Relaxed structures from a DFT study of atomic H adsorbed on Rh(111) precovered with 3.0 CH2CHCH2 per nm²

They can include metastable forms and reference structures, such as a clean host or a free molecule. Learned potentials proposed many of the starting structures, and made any amorphous part.

A slab (C9H16Rh64), relaxed in rev-vdW-DF2 with the first 32 atoms held:
89
Lattice="10.7803 0 0 -5.3901 9.336 0 0 0 22.5" pbc="T T F"
Rh 0 1.556 6
Rh 2.695 1.556 6
Rh 5.39 1.556 6
Rh 8.085 1.556 6
Rh -1.347 3.89 6
Rh 1.347 3.89 6
Rh 4.043 3.89 6
Rh 6.738 3.89 6
Rh -2.695 6.224 6
Rh 0 6.224 6
Rh 2.695 6.224 6
Rh 5.39 6.224 6
Rh -4.043 8.558 6
Rh -1.348 8.558 6
Rh 1.348 8.558 6
Rh 4.043 8.558 6
Rh 1.347 0.778 8.2
Rh 4.043 0.778 8.2
Rh 6.738 0.778 8.2
Rh 9.433 0.778 8.2
Rh 0 3.112 8.2
Rh 2.695 3.112 8.2
Rh 5.39 3.112 8.2
Rh 8.085 3.112 8.2
Rh -1.347 5.446 8.2
Rh 1.347 5.446 8.2
Rh 4.043 5.446 8.2
Rh 6.738 5.446 8.2
Rh -2.695 7.78 8.2
Rh 0 7.78 8.2
Rh 2.695 7.78 8.2
Rh 5.39 7.78 8.2
Rh 2.693 4.67 10.339
Rh 2.686 0.003 10.378
Rh 5.389 0.01 10.373
Rh 1.35 2.328 10.366
Rh 4.042 2.328 10.381
Rh 6.718 2.326 10.386
Rh -1.352 2.353 10.386
Rh -2.695 4.666 10.373
Rh -0.015 4.67 10.38
Rh 5.391 4.681 10.366
Rh -1.35 7.009 10.378
Rh 1.333 7.002 10.368
Rh 4.044 7.014 10.38
Rh 6.738 6.998 10.377
Rh 2.705 9.331 10.384
Rh 5.38 9.334 10.37
Rh -0.001 1.561 12.505
Rh 8.078 1.565 12.511
Rh 1.364 3.89 12.501
Rh 4.023 3.924 12.494
Rh 6.717 3.902 12.505
Rh -2.732 6.207 12.54
Rh 2.667 6.215 12.495
Rh -4.061 8.599 12.533
Rh -1.325 8.553 12.53
Rh 1.331 8.55 12.508
Rh 2.686 1.594 12.643
Rh 0.016 6.208 12.632
Rh 5.351 6.216 12.643
Rh 5.397 1.568 12.718
Rh -1.351 3.881 12.714
Rh 4.016 8.571 12.721
H -2.707 7.791 13.501
C 4.439 1.121 14.728
C 3.088 1.672 14.71
C -1.301 4.926 14.72
C -0.157 5.83 14.701
C 5.085 6.548 14.709
C 4.88 7.992 14.728
C 5.633 1.889 14.822
C -1.218 3.509 14.82
C 3.613 8.634 14.822
H 4.521 0.04 14.906
H -2.285 5.385 14.895
H 5.771 8.609 14.908
H 3.014 2.717 15.045
H 0.786 5.383 15.047
H 4.22 5.958 15.047
H 5.556 2.953 15.075
H -0.256 3.054 15.08
H 2.734 8.031 15.078
H 8.969 0.332 15.179
H 2.325 1.029 15.169
H 6.541 1.396 15.182
H 8.685 2.959 15.172
H 6.026 6.214 15.165
H -0.346 6.814 15.151

A slab (C9H16Rh64), relaxed in rev-vdW-DF2 with the first 32 atoms held:
89
Lattice="10.7803 0 0 -5.3901 9.336 0 0 0 22.5" pbc="T T F"
Rh 0 1.556 6
Rh 2.695 1.556 6
Rh 5.39 1.556 6
Rh 8.085 1.556 6
Rh -1.347 3.89 6
Rh 1.347 3.89 6
Rh 4.043 3.89 6
Rh 6.738 3.89 6
Rh -2.695 6.224 6
Rh 0 6.224 6
Rh 2.695 6.224 6
Rh 5.39 6.224 6
Rh -4.043 8.558 6
Rh -1.348 8.558 6
Rh 1.348 8.558 6
Rh 4.043 8.558 6
Rh 1.347 0.778 8.2
Rh 4.043 0.778 8.2
Rh 6.738 0.778 8.2
Rh 9.433 0.778 8.2
Rh 0 3.112 8.2
Rh 2.695 3.112 8.2
Rh 5.39 3.112 8.2
Rh 8.085 3.112 8.2
Rh -1.347 5.446 8.2
Rh 1.347 5.446 8.2
Rh 4.043 5.446 8.2
Rh 6.738 5.446 8.2
Rh -2.695 7.78 8.2
Rh 0 7.78 8.2
Rh 2.695 7.78 8.2
Rh 5.39 7.78 8.2
Rh 4.038 2.339 10.344
Rh 0 0.02 10.381
Rh 8.077 -0.001 10.363
Rh -1.341 2.338 10.368
Rh 1.334 2.337 10.383
Rh 6.735 2.354 10.38
Rh -0.005 4.677 10.386
Rh 2.68 4.667 10.368
Rh 5.388 4.677 10.383
Rh 8.085 4.662 10.377
Rh -1.353 7.004 10.387
Rh 1.333 6.995 10.374
Rh 4.044 6.997 10.383
Rh 6.725 7.002 10.363
Rh -2.691 9.324 10.382
Rh -0.009 9.328 10.373
Rh 2.707 1.552 12.502
Rh 5.381 1.56 12.499
Rh 8.067 1.559 12.512
Rh -1.377 3.897 12.505
Rh 4.012 3.884 12.498
Rh -2.716 6.226 12.491
Rh 2.68 6.197 12.543
Rh -4.07 8.555 12.508
Rh 1.343 8.581 12.528
Rh 4.053 8.572 12.539
Rh 1.363 3.883 12.622
Rh -0.026 6.24 12.637
Rh 5.376 6.218 12.646
Rh -0.015 1.554 12.708
Rh 6.718 3.879 12.736
Rh -1.37 8.577 12.732
H 2.696 7.782 13.517
C 0.071 2.641 14.707
C 1.276 3.459 14.69
C 6.635 4.864 14.749
C 5.547 5.839 14.713
C -0.326 6.605 14.703
C -1.346 7.655 14.742
C 0.054 1.222 14.817
C 6.458 3.455 14.821
C -1.067 9.047 14.809
H -0.88 3.171 14.871
H 5.351 0.036 15.006
H 2.191 2.925 14.987
H 5.457 3.06 15.032
H 7.638 5.25 14.965
H -2.372 7.343 14.972
H 0.981 0.71 15.097
H 4.574 5.456 15.051
H -0.658 5.653 15.139
H 0.659 6.913 15.082
H 3.55 0.388 15.182
H 9.92 0.728 15.159
H 7.278 2.834 15.194
H 1.194 4.438 15.174
H 5.787 6.813 15.162

A slab (C9H16Rh64), relaxed in rev-vdW-DF2 with the first 32 atoms held:
89
Lattice="10.7803 0 0 -5.3901 9.336 0 0 0 22.5" pbc="T T F"
Rh 0 1.556 6
Rh 2.695 1.556 6
Rh 5.39 1.556 6
Rh 8.085 1.556 6
Rh -1.347 3.89 6
Rh 1.347 3.89 6
Rh 4.043 3.89 6
Rh 6.738 3.89 6
Rh -2.695 6.224 6
Rh 0 6.224 6
Rh 2.695 6.224 6
Rh 5.39 6.224 6
Rh -4.043 8.558 6
Rh -1.348 8.558 6
Rh 1.348 8.558 6
Rh 4.043 8.558 6
Rh 1.347 0.778 8.2
Rh 4.043 0.778 8.2
Rh 6.738 0.778 8.2
Rh 9.433 0.778 8.2
Rh 0 3.112 8.2
Rh 2.695 3.112 8.2
Rh 5.39 3.112 8.2
Rh 8.085 3.112 8.2
Rh -1.347 5.446 8.2
Rh 1.347 5.446 8.2
Rh 4.043 5.446 8.2
Rh 6.738 5.446 8.2
Rh -2.695 7.78 8.2
Rh 0 7.78 8.2
Rh 2.695 7.78 8.2
Rh 5.39 7.78 8.2
Rh 5.381 0.017 10.38
Rh 1.352 2.334 10.35
Rh 4.045 2.34 10.377
Rh 6.718 2.337 10.373
Rh -1.355 2.353 10.385
Rh -0.006 4.672 10.383
Rh 2.703 4.668 10.368
Rh 5.386 4.678 10.39
Rh 8.082 4.664 10.366
Rh -4.042 7.003 10.389
Rh -1.344 7 10.359
Rh 1.339 6.994 10.386
Rh 4.047 6.997 10.37
Rh -2.71 9.32 10.383
Rh 2.7 9.333 10.366
Rh 5.389 9.33 10.373
Rh 0.002 1.571 12.504
Rh 2.663 1.555 12.504
Rh 8.082 1.574 12.511
Rh 1.369 3.88 12.503
Rh 6.745 3.895 12.502
Rh -2.698 6.222 12.501
Rh 2.691 6.198 12.54
Rh -1.349 8.547 12.505
Rh 1.314 8.562 12.54
Rh 4.026 8.602 12.54
Rh 4.043 3.895 12.626
Rh -0.003 6.217 12.629
Rh 5.402 6.228 12.619
Rh 5.391 1.543 12.716
Rh -1.339 3.884 12.732
Rh -4.037 8.57 12.72
H 2.654 7.78 13.516
C 4.487 2.046 14.704
C 4.222 3.481 14.694
C -1.302 4.932 14.732
C -0.208 5.897 14.703
C 5.512 6.615 14.693
C 5.768 8.047 14.701
C 5.783 1.474 14.82
C -1.132 3.523 14.83
C -3.728 8.645 14.833
H 4.894 8.701 14.846
H 3.627 1.385 14.868
H -2.307 5.333 14.921
H 6.619 2.129 15.086
H -0.137 3.133 15.068
H 3.257 3.774 15.129
H 5.055 4.088 15.07
H 0.758 5.512 15.06
H 6.328 6.001 15.1
H 4.53 6.329 15.091
H -0.449 6.88 15.13
H -2.881 8.017 15.131
H 1.712 0.343 15.186
H 5.884 0.442 15.166
H 8.821 2.912 15.201

A slab (C9H16Rh64), relaxed in rev-vdW-DF2 with the first 32 atoms held:
89
Lattice="10.7803 0 0 -5.3901 9.336 0 0 0 22.5" pbc="T T F"
Rh 0 1.556 6
Rh 2.695 1.556 6
Rh 5.39 1.556 6
Rh 8.085 1.556 6
Rh -1.347 3.89 6
Rh 1.347 3.89 6
Rh 4.043 3.89 6
Rh 6.738 3.89 6
Rh -2.695 6.224 6
Rh 0 6.224 6
Rh 2.695 6.224 6
Rh 5.39 6.224 6
Rh -4.043 8.558 6
Rh -1.348 8.558 6
Rh 1.348 8.558 6
Rh 4.043 8.558 6
Rh 1.347 0.778 8.2
Rh 4.043 0.778 8.2
Rh 6.738 0.778 8.2
Rh 9.433 0.778 8.2
Rh 0 3.112 8.2
Rh 2.695 3.112 8.2
Rh 5.39 3.112 8.2
Rh 8.085 3.112 8.2
Rh -1.347 5.446 8.2
Rh 1.347 5.446 8.2
Rh 4.043 5.446 8.2
Rh 6.738 5.446 8.2
Rh -2.695 7.78 8.2
Rh 0 7.78 8.2
Rh 2.695 7.78 8.2
Rh 5.39 7.78 8.2
Rh 9.43 2.336 10.343
Rh 2.673 0 10.385
Rh 5.39 0.012 10.38
Rh 4.043 2.334 10.362
Rh 6.727 2.34 10.381
Rh 1.351 2.353 10.382
Rh 0.003 4.668 10.37
Rh 2.695 4.67 10.388
Rh 5.39 4.68 10.371
Rh 8.064 4.665 10.383
Rh -4.05 7.016 10.369
Rh -1.343 7 10.365
Rh 1.353 7.002 10.364
Rh 4.033 7.002 10.389
Rh 2.7 9.328 10.369
Rh 5.387 9.33 10.381
Rh -0.016 1.591 12.499
Rh 2.7 1.558 12.508
Rh 8.1 1.554 12.5
Rh -1.357 3.873 12.502
Rh 4.043 3.903 12.5
Rh -2.715 6.217 12.539
Rh -0.012 6.228 12.543
Rh 5.395 6.218 12.504
Rh -1.346 8.59 12.546
Rh 1.351 8.572 12.511
Rh 5.396 1.548 12.629
Rh 2.681 6.228 12.623
Rh 4.026 8.589 12.636
Rh 1.348 3.884 12.723
Rh 6.743 3.889 12.724
Rh -4.046 8.571 12.708
H -1.342 7.008 13.515
C 5.583 1.871 14.704
C 5.827 3.308 14.723
C 1.319 4.914 14.722
C 2.375 5.923 14.695
C 5.764 8.152 14.721
C 4.445 8.771 14.697
C 1.533 3.512 14.823
C 7.111 3.913 14.828
C -3.791 8.867 14.813
H 4.953 3.952 14.895
H 0.3 5.28 14.904
H 5.793 7.069 14.906
H 9.828 0.498 14.981
H 1.562 0.595 15.068
H 6.421 1.255 15.058
H 4.623 1.559 15.138
H 2.534 3.146 15.08
H 7.967 3.279 15.082
H 3.342 5.594 15.105
H 2.057 6.893 15.098
H 0.712 2.884 15.182
H 7.186 4.942 15.191
H 3.656 8.204 15.201
H -2.898 8.344 15.164

A slab (C9H15Rh64), relaxed in rev-vdW-DF2 with the first 32 atoms held:
88
Lattice="10.7803 0 0 -5.3901 9.336 0 0 0 22.5" pbc="T T F"
Rh 0 1.556 6
Rh 2.695 1.556 6
Rh 5.39 1.556 6
Rh 8.085 1.556 6
Rh -1.347 3.89 6
Rh 1.347 3.89 6
Rh 4.043 3.89 6
Rh 6.738 3.89 6
Rh -2.695 6.224 6
Rh 0 6.224 6
Rh 2.695 6.224 6
Rh 5.39 6.224 6
Rh -4.043 8.558 6
Rh -1.348 8.558 6
Rh 1.348 8.558 6
Rh 4.043 8.558 6
Rh 1.347 0.778 8.2
Rh 4.043 0.778 8.2
Rh 6.738 0.778 8.2
Rh 9.433 0.778 8.2
Rh 0 3.112 8.2
Rh 2.695 3.112 8.2
Rh 5.39 3.112 8.2
Rh 8.085 3.112 8.2
Rh -1.347 5.446 8.2
Rh 1.347 5.446 8.2
Rh 4.043 5.446 8.2
Rh 6.738 5.446 8.2
Rh -2.695 7.78 8.2
Rh 0 7.78 8.2
Rh 2.695 7.78 8.2
Rh 5.39 7.78 8.2
Rh 2.693 4.67 10.344
Rh 2.686 0.003 10.373
Rh 5.392 0.011 10.371
Rh 10.767 0.001 10.371
Rh 1.35 2.329 10.369
Rh 4.042 2.328 10.383
Rh 6.718 2.326 10.387
Rh -1.353 2.355 10.388
Rh -0.014 4.67 10.382
Rh 5.389 4.68 10.367
Rh 8.084 4.664 10.371
Rh -1.351 7.009 10.374
Rh 1.335 7.001 10.37
Rh 4.043 7.014 10.383
Rh 6.738 6.999 10.372
Rh 2.706 9.332 10.384
Rh -0.002 1.562 12.508
Rh 8.078 1.565 12.512
Rh 1.363 3.89 12.505
Rh 4.023 3.923 12.499
Rh 6.716 3.901 12.507
Rh -2.731 6.237 12.517
Rh 2.667 6.216 12.499
Rh -1.351 8.545 12.508
Rh -4.036 8.581 12.509
Rh 1.334 8.551 12.51
Rh 2.682 1.577 12.642
Rh 0.005 6.223 12.629
Rh 5.369 6.219 12.639
Rh 5.393 1.562 12.718
Rh -1.357 3.888 12.713
Rh 4.027 8.572 12.724
C 4.415 1.083 14.724
C 3.065 1.631 14.712
C -1.333 4.988 14.708
C -0.182 5.883 14.702
C 5.125 6.543 14.708
C 4.931 7.988 14.72
C 5.608 1.851 14.826
C -1.264 3.572 14.825
C 3.67 8.641 14.829
H 4.5 0 14.891
H -2.316 5.459 14.86
H -4.95 8.598 14.885
H 4.258 5.96 15.05
H 2.985 2.672 15.055
H 5.525 2.913 15.086
H -0.308 3.116 15.107
H 0.754 5.431 15.059
H -0.37 6.87 15.145
H 2.793 8.042 15.098
H 9.038 0.339 15.184
H 2.304 0.98 15.165
H 6.516 1.359 15.185
H 8.63 3.033 15.173
H 6.065 6.204 15.163
